Relaxed surfaces of Cs2KYH6 (P21)

Miller indices refer to the conventional cell with roughly a = 7.8 Å, b = 6.4 Å, c = 8.5 Å, beta = 99.2°. A slab's termination, or an adsorbate's site, needn't be the most stable one. Unless it was free, the lattice is the bulk crystal's, which may come from another functional.

A (001) slab (8 Cs, 24 H, 4 K and 4 Y atoms), relaxed in r2SCAN:
40
Lattice="6.4029 0 0 0 7.7723 0 0 0 33.1524" pbc="T T F"
H 0.639 0.908 8.586
Cs 0.165 3.83 8.662
K 3.072 1.185 9.62
H 3.437 3.82 9.586
Cs 6.356 7.369 11.111
H 1.545 2.99 11.228
H 3.369 6.543 11.221
H 5.542 4.526 11.267
Y 3.347 4.321 11.727
H 4.644 2.466 11.992
H 1.445 5.242 12.655
Y 0.144 3.422 12.913
H 2.343 3.237 13.399
H 4.747 4.76 13.405
H 0.162 1.295 13.641
Cs 3.244 0.525 13.97
K 0.036 6.493 14.761
H 0.212 3.912 15.036
Cs 3.23 4.532 16.018
H 4.794 7.157 16.515
H 1.593 7.019 16.637
Cs 0.029 1.871 17.135
H 3.414 2.491 18.117
K 3.237 7.683 18.392
Cs 0.042 5.879 19.182
H 3.363 5.108 19.512
H 1.546 1.643 19.748
H 5.544 3.167 19.753
Y 3.346 2.981 20.24
H 4.646 1.162 20.497
H 1.443 3.938 21.16
Y 0.146 2.082 21.425
H 2.34 1.878 21.886
H 4.746 3.414 21.924
H 0.167 7.632 21.932
Cs 3.155 6.807 22.041
K 6.273 5.218 23.533
H 0.236 2.584 23.567
Cs 3.366 2.573 24.49
H 3.84 5.495 24.566

A (10-1) slab (8 Cs, 24 H, 4 K and 4 Y atoms), relaxed in r2SCAN with the first 15 atoms held:
40
Lattice="6.4029 0 0 0 10.5799 0 0 0 27.9313" pbc="T T F"
Cs 6.377 0.972 11.574
Cs 3.197 4.25 12.397
H 3.346 7.54 12.673
H 0.144 4.211 13.278
Cs 6.398 7.502 13.554
Cs 3.175 0.199 14.377
H 0.146 1.372 14.459
H 2.281 3.042 14.906
H 4.578 4.6 15.152
Y 0.088 3.353 15.359
K 3.181 6.977 15.396
H 1.503 4.914 16.026
H 1.557 8.814 16.009
H 4.704 2.134 16.112
H 4.759 8.813 16.129
Cs 3.198 5.05 8.061
H 0.089 6.178 8.156
H 2.231 7.763 8.772
H 4.692 9.17 8.956
K 3.202 1.023 9.146
Y 0.11 7.948 9.366
H 1.662 2.929 9.707
H 4.622 2.934 10.015
H 1.473 9.515 10.024
H 4.738 6.732 10.064
K 6.397 4.603 10.425
Y 3.313 8.355 10.626
H 1.407 7.028 10.877
H 5.481 8.651 11.129
H 3.42 10.341 11.457
K 6.367 0.061 16.668
Y 3.294 3.69 16.801
H 1.367 2.45 16.974
H 5.5 4.012 17.241
H 3.317 5.661 17.8
Cs 6.371 6.857 17.89
Cs 3.176 10.043 18.532
H 3.42 2.588 18.735
H 6.395 10.122 19.287
Cs 0.024 2.598 19.579

A (100) slab (8 Cs, 24 H, 4 K and 4 Y atoms), relaxed in r2SCAN:
40
Lattice="6.4029 0 0 0 8.5326 0 0 0 31.6392" pbc="T T F"
H 4.313 3.046 8.259
K 3.133 1.019 8.977
Cs 3.409 5.674 8.983
H 0.205 6.24 9.681
Cs 6.286 2.899 10.574
H 4.58 7.964 10.589
H 1.513 0.329 10.981
H 3.372 2.015 11.415
H 2.324 6.748 11.541
Y 0.118 7.27 11.628
Y 3.312 0.028 12.352
H 5.498 0.59 12.405
H 0.139 5.22 12.429
H 4.731 7.013 13.056
Cs 3.193 4.376 13.22
H 1.414 7.816 13.416
H 3.353 1.002 14.373
K 0.001 6.002 14.949
Cs 0.017 1.544 15.037
H 1.575 4.218 15.771
H 4.777 4.315 15.868
Cs 3.218 6.989 16.602
K 3.202 2.531 16.69
H 0.152 7.531 17.266
H 4.616 0.717 18.224
Cs 6.394 4.156 18.419
H 1.53 1.52 18.583
H 3.34 3.313 19.21
H 2.297 7.942 19.234
Y 0.111 8.504 19.287
Y 3.32 1.263 20.011
H 5.525 1.785 20.098
H 0.171 6.518 20.224
H 4.715 8.203 20.658
H 1.379 0.569 21.05
Cs 3.084 5.634 21.065
H 3.406 2.293 21.958
Cs 0.208 2.858 22.656
K 6.335 7.513 22.662
H 1.111 5.487 23.38

A (10-2) slab (12 Cs, 36 H, 6 K and 6 Y atoms), relaxed in r2SCAN with the first 30 atoms held:
60
Lattice="6.4029 0 0 0 16.4889 0 0 0 30.5827" pbc="T T F"
Cs 3.175 13.826 12.476
H 5.483 6.476 12.58
H 0.144 1.468 12.962
H 0.146 14.883 12.991
H 1.557 11.393 13.251
H 4.759 11.346 13.362
H 3.347 7.856 13.622
H 3.346 4.781 13.65
H 2.281 16.263 14.033
Cs 6.377 8.912 14.137
Cs 6.398 4.415 14.453
K 6.382 12.819 14.619
Y 0.088 16.381 14.569
H 4.578 1.126 14.845
H 4.704 14.968 14.81
H 1.377 14.931 15.738
H 1.503 1.088 15.773
K 3.181 3.238 15.963
Y 3.29 16.165 16.013
Cs 3.197 11.642 16.13
Cs 3.175 7.144 16.445
H 5.483 16.283 16.55
H 0.144 11.275 16.932
H 0.146 8.201 16.961
H 1.557 4.711 17.221
H 4.759 4.664 17.332
H 3.347 1.174 17.592
H 3.346 14.588 17.62
H 2.281 9.581 18.003
Cs 6.377 2.23 18.107
Cs 3.33 4.183 8.349
Cs 3.091 8.357 8.438
H 0.145 7.774 8.849
H 0.184 4.737 9.046
H 3.894 1.722 9.574
H 2.298 6.244 10.047
K 6.249 2.519 10.476
Y 0.094 6.357 10.569
H 4.538 7.601 10.764
H 4.706 4.968 10.903
H 1.534 7.648 11.695
H 1.395 4.975 11.78
Y 3.292 6.273 12.052
K 3.179 9.886 12.104
Cs 3.139 1.973 12.42
Cs 6.341 14.084 18.162
K 6.38 6.17 18.479
Y 0.091 9.784 18.531
H 4.597 11.082 18.802
H 4.735 8.409 18.888
H 1.505 11.089 19.68
H 1.337 8.456 19.819
Y 3.296 9.7 20.013
K 3.047 13.537 20.107
H 5.5 9.812 20.535
H 0.693 14.335 21.008
H 3.385 11.32 21.537
H 3.346 8.283 21.733
Cs 6.293 7.7 22.144
Cs 0.128 11.874 22.234
